Relaxed structures from a DFT study of a free-standing (112) film of 8 cation layers cut from tetragonal (P42/nmc) HfO2; indexed on a 3.6 × 3.6 × 5.2 Å cell, with 1 HF taken up on each face per 36 Å² cell

They can include metastable forms, forms that only their symmetry keeps from distorting, and reference structures, such as a clean host or a free molecule. Many lattices were held, and may come from another functional. Learned potentials proposed many of the starting structures, and made any amorphous part.

A film (2 F, 2 H, 16 Hf and 32 O atoms), relaxed in r2SCAN+rVV10:
52
Lattice="5.0421 0 0 0 7.2123 0 0 0 30.7" pbc="T T F"
H 1.909 2.665 6.99
F 2.126 0.796 7.447
O 1.942 3.511 7.451
O 3.992 5.771 8.86
Hf 2.743 4.099 9.084
Hf 2.821 0.234 9.161
O 1.574 5.835 9.23
O 3.735 2.192 9.305
O 1.331 3.668 10.547
Hf 0.16 5.732 10.593
O 1.451 0.722 10.732
O 3.998 0.158 10.954
Hf 4.939 2.187 10.959
O 3.877 4.196 11.031
O 1.099 5.675 12.404
O 3.557 2.128 12.455
Hf 2.448 0.408 12.637
Hf 2.478 4.025 12.645
O 1.079 2.398 12.799
O 3.479 5.909 13.028
O 1.158 0.289 14.253
O 3.754 3.833 14.283
Hf 4.981 5.853 14.384
Hf 5.018 2.222 14.528
O 3.698 0.653 14.582
O 1.25 4.243 14.579
O 1.274 2.106 16.12
O 3.867 5.696 16.118
Hf 2.546 4.126 16.172
Hf 2.583 0.495 16.315
O 3.811 2.515 16.416
O 1.365 6.059 16.449
O 4.085 0.439 17.671
O 1.444 3.949 17.901
Hf 0.044 2.324 18.055
Hf 0.074 5.941 18.063
O 4.007 4.221 18.245
O 1.423 0.674 18.296
O 3.688 2.152 19.669
Hf 2.625 4.162 19.74
O 3.566 6.19 19.746
O 1.071 5.626 19.967
Hf 2.363 0.617 20.107
O 1.192 2.681 20.154
O 3.83 4.157 21.395
O 0.948 0.514 21.47
Hf 4.744 6.114 21.539
Hf 4.821 2.249 21.617
O 3.573 0.578 21.84
O 0.58 2.838 23.25
F 0.399 5.553 23.251
H 0.615 3.683 23.71

A film (2 F, 2 H, 16 Hf and 32 O atoms), relaxed in r2SCAN+rVV10:
52
Lattice="5.0421 0 0 0 7.2123 0 0 0 30.3" pbc="T T F"
H 1.893 1.735 7.025
F 2.43 3.577 7.084
O 1.832 0.916 7.532
O 4.023 5.71 8.715
Hf 2.772 4.05 8.92
Hf 2.801 0.165 9.022
O 1.594 5.75 9.053
O 3.675 2.123 9.261
O 1.079 3.537 9.962
Hf 0.184 5.628 10.437
O 1.455 0.512 10.662
Hf 0.029 2.027 10.731
O 3.99 0.06 10.883
O 3.672 4.285 10.898
O 0.996 5.191 12.283
O 3.864 2.178 12.363
Hf 2.615 0.503 12.534
O 1.357 2.395 12.505
Hf 2.677 4.019 12.684
O 3.406 5.941 13.169
O 0.831 0.229 13.617
Hf 0.125 2.151 14.175
Hf 0.153 5.648 14.252
O 3.928 3.831 14.396
O 3.345 1.07 14.485
O 1.405 3.974 14.534
O 3.94 5.975 15.925
O 0.849 1.596 15.974
O 1.412 6.115 16.052
Hf 2.673 4.296 16.197
Hf 2.682 0.548 16.32
O 3.383 2.492 16.798
O 0.864 3.984 17.264
Hf 0.155 5.917 17.766
Hf 0.145 2.183 17.866
O 3.927 0.357 18.026
O 3.414 4.833 18.14
O 1.412 0.509 18.167
O 3.946 2.445 19.586
O 1.422 2.654 19.596
O 0.956 5.496 19.579
Hf 2.635 0.793 19.856
Hf 2.663 4.328 19.999
O 3.435 6.288 20.486
O 0.965 0.57 21.117
Hf 0.181 2.535 21.252
O 3.987 4.133 21.503
Hf 0.14 5.824 21.513
O 1.38 4.166 21.746
O 3.459 1.484 21.82
H 3.434 0.836 22.537
F 4.724 6.516 23.275
